Relaxed structures: Rb2K2OBr2

One point defect at a time was put into Rb2K2OBr2: O vacancy; K-on-Rb antisite; K interstitial. The perfect cell has 35 atoms. Its lattice was held, and the atoms relaxed.

Rb2K2OBr2 (I4/mmm), relaxed in r2SCAN:
{"group": "I4/mmm", "cell": {"a": 5.182, "c": 17.289}, "sites": [["Br", "4e", 0, 0, 0.3611], ["K", "4c", 0, 0.5, 0], ["O", "2a", 0, 0, 0], ["Rb", "4e", 0, 0, 0.155]]}

Rb2K2OBr2 (I4/mmm), relaxed in r2SCAN+D3(BJ)-ATM:
{"group": "I4/mmm", "cell": {"a": 5.146, "c": 17.147}, "sites": [["Br", "4e", 0, 0, 0.361], ["K", "4c", 0, 0.5, 0], ["O", "2a", 0, 0, 0], ["Rb", "4e", 0, 0, 0.1558]]}

A neutral O vacancy in Rb2K2OBr2 (I4/mmm), 35-atom cell, relaxed in r2SCAN:
{"group": "I4/m", "cell": {"a": 11.588, "c": 17.289}, "sites": [["Br", "4e", 0, 0, 0.3698], ["Br", "16i", 0.1011, 0.3012, 0.1389], ["K", "4c", 0, 0.5, 0], ["K", "8h", 0.0995, 0.7999, 0.5], ["K", "8h", 0.1054, 0.7908, 0], ["O", "8h", 0.0995, 0.3002, 0.5], ["Rb", "4e", 0, 0, 0.1773], ["Rb", "16i", 0.0984, 0.3009, 0.344]]}

A neutral O vacancy in Rb2K2OBr2 (I4/mmm), 35-atom cell, relaxed in PBEsol:
{"group": "I4/m", "cell": {"a": 11.514, "c": 17.119}, "sites": [["Br", "4e", 0, 0, 0.3696], ["Br", "16i", 0.1006, 0.3003, 0.1386], ["K", "4c", 0, 0.5, 0], ["K", "8h", 0.0993, 0.7998, 0.5], ["K", "8h", 0.1054, 0.7912, 0], ["O", "8h", 0.1003, 0.3005, 0.5], ["Rb", "4e", 0, 0, 0.1776], ["Rb", "16i", 0.0985, 0.3013, 0.3438]]}

A neutral O vacancy in Rb2K2OBr2 (I4/mmm), 35-atom cell, relaxed in r2SCAN+D3(BJ)-ATM:
{"group": "I4/m", "cell": {"a": 11.507, "c": 17.147}, "sites": [["Br", "4e", 0, 0, 0.3699], ["Br", "16i", 0.1009, 0.3011, 0.1388], ["K", "4c", 0, 0.5, 0], ["K", "8h", 0.0996, 0.7995, 0.5], ["K", "8h", 0.1048, 0.7917, 0], ["O", "8h", 0.1, 0.3004, 0.5], ["Rb", "4e", 0, 0, 0.1772], ["Rb", "16i", 0.0986, 0.3007, 0.3433]]}

A neutral K-on-Rb antisite in Rb2K2OBr2 (I4/mmm), 35-atom cell, relaxed in r2SCAN:
{"group": "I4", "cell": {"a": 11.588, "c": 17.289}, "sites": [["Br", "2a", 0, 0, 0.1606], ["Br", "2a", 0, 0, 0.4451], ["Br", "8c", 0.0993, 0.2978, 0.6609], ["Br", "8c", 0.0994, 0.2992, 0.9385], ["K", "2a", 0, 0, 0.6492], ["K", "4b", 0, 0.5, 0.3001], ["K", "8c", 0.1, 0.7998, 0.7989], ["K", "8c", 0.1002, 0.7999, 0.3004], ["O", "2a", 0, 0, 0.7967], ["O", "8c", 0.0996, 0.2997, 0.3], ["Rb", "2a", 0, 0, 0.9529], ["Rb", "8c", 0.0999, 0.3, 0.1448], ["Rb", "8c", 0.1001, 0.2997, 0.4554]]}

A neutral K-on-Rb antisite in Rb2K2OBr2 (I4/mmm), 35-atom cell, relaxed in PBEsol:
{"group": "I4", "cell": {"a": 11.514, "c": 17.119}, "sites": [["Br", "2a", 0, 0, 0.1606], ["Br", "2a", 0, 0, 0.4452], ["Br", "8c", 0.0994, 0.2984, 0.6609], ["Br", "8c", 0.0994, 0.2992, 0.9386], ["K", "2a", 0, 0, 0.6489], ["K", "4b", 0, 0.5, 0.3001], ["K", "8c", 0.0999, 0.7998, 0.7988], ["K", "8c", 0.1002, 0.7998, 0.3004], ["O", "2a", 0, 0, 0.7968], ["O", "8c", 0.0997, 0.2997, 0.3], ["Rb", "2a", 0, 0, 0.9531], ["Rb", "8c", 0.0999, 0.2999, 0.1447], ["Rb", "8c", 0.1003, 0.2997, 0.4555]]}

A neutral K-on-Rb antisite in Rb2K2OBr2 (I4/mmm), 35-atom cell, relaxed in r2SCAN+D3(BJ)-ATM:
{"group": "I4", "cell": {"a": 11.507, "c": 17.147}, "sites": [["Br", "2a", 0, 0, 0.1604], ["Br", "2a", 0, 0, 0.4455], ["Br", "8c", 0.0993, 0.2977, 0.6608], ["Br", "8c", 0.0995, 0.2993, 0.9387], ["K", "2a", 0, 0, 0.6482], ["K", "4b", 0, 0.5, 0.2999], ["K", "8c", 0.1, 0.7998, 0.7989], ["K", "8c", 0.1002, 0.8, 0.3005], ["O", "2a", 0, 0, 0.7966], ["O", "8c", 0.0996, 0.2997, 0.3], ["Rb", "2a", 0, 0, 0.9537], ["Rb", "8c", 0.0998, 0.3, 0.144], ["Rb", "8c", 0.1001, 0.2998, 0.4561]]}

A neutral K interstitial in Rb2K2OBr2 (I4/mmm), 35-atom cell, spin-polarized, relaxed in r2SCAN:
{"group": "I-4", "cell": {"a": 11.588, "c": 17.289}, "sites": [["Br", "4f", 0, 0.5, 0.1131], ["Br", "8g", 0.0899, 0.8052, 0.614], ["Br", "8g", 0.0968, 0.8002, 0.8921], ["K", "2a", 0, 0, 0], ["K", "4e", 0, 0, 0.247], ["K", "8g", 0.097, 0.2966, 0.2397], ["K", "8g", 0.0989, 0.3007, 0.7486], ["O", "2d", 0, 0.5, 0.75], ["O", "8g", 0.103, 0.7974, 0.2493], ["Rb", "4f", 0, 0.5, 0.5939], ["Rb", "8g", 0.0963, 0.801, 0.4052], ["Rb", "8g", 0.1269, 0.7681, 0.0993]]}

A neutral K interstitial in Rb2K2OBr2 (I4/mmm), 35-atom cell, spin-polarized, relaxed in PBEsol:
{"group": "I-4", "cell": {"a": 11.514, "c": 17.119}, "sites": [["Br", "4f", 0, 0.5, 0.112], ["Br", "8g", 0.0887, 0.8057, 0.6138], ["Br", "8g", 0.0968, 0.7984, 0.8934], ["K", "2a", 0, 0, 0], ["K", "4e", 0, 0, 0.245], ["K", "8g", 0.0969, 0.2967, 0.2373], ["K", "8g", 0.0983, 0.3003, 0.7485], ["O", "2d", 0, 0.5, 0.75], ["O", "8g", 0.1031, 0.797, 0.2489], ["Rb", "4f", 0, 0.5, 0.5939], ["Rb", "8g", 0.0946, 0.8023, 0.4048], ["Rb", "8g", 0.1299, 0.7653, 0.0988]]}

A neutral K interstitial in Rb2K2OBr2 (I4/mmm), 35-atom cell, spin-polarized, relaxed in r2SCAN+D3(BJ)-ATM:
{"group": "I-4", "cell": {"a": 11.507, "c": 17.147}, "sites": [["Br", "4f", 0, 0.5, 0.1131], ["Br", "8g", 0.0898, 0.805, 0.6138], ["Br", "8g", 0.097, 0.7998, 0.892], ["K", "2a", 0, 0, 0], ["K", "4e", 0, 0, 0.2472], ["K", "8g", 0.0973, 0.2965, 0.24], ["K", "8g", 0.0991, 0.3008, 0.7487], ["O", "2d", 0, 0.5, 0.75], ["O", "8g", 0.1029, 0.7976, 0.2492], ["Rb", "4f", 0, 0.5, 0.5931], ["Rb", "8g", 0.0964, 0.8006, 0.4061], ["Rb", "8g", 0.1266, 0.7683, 0.0984]]}
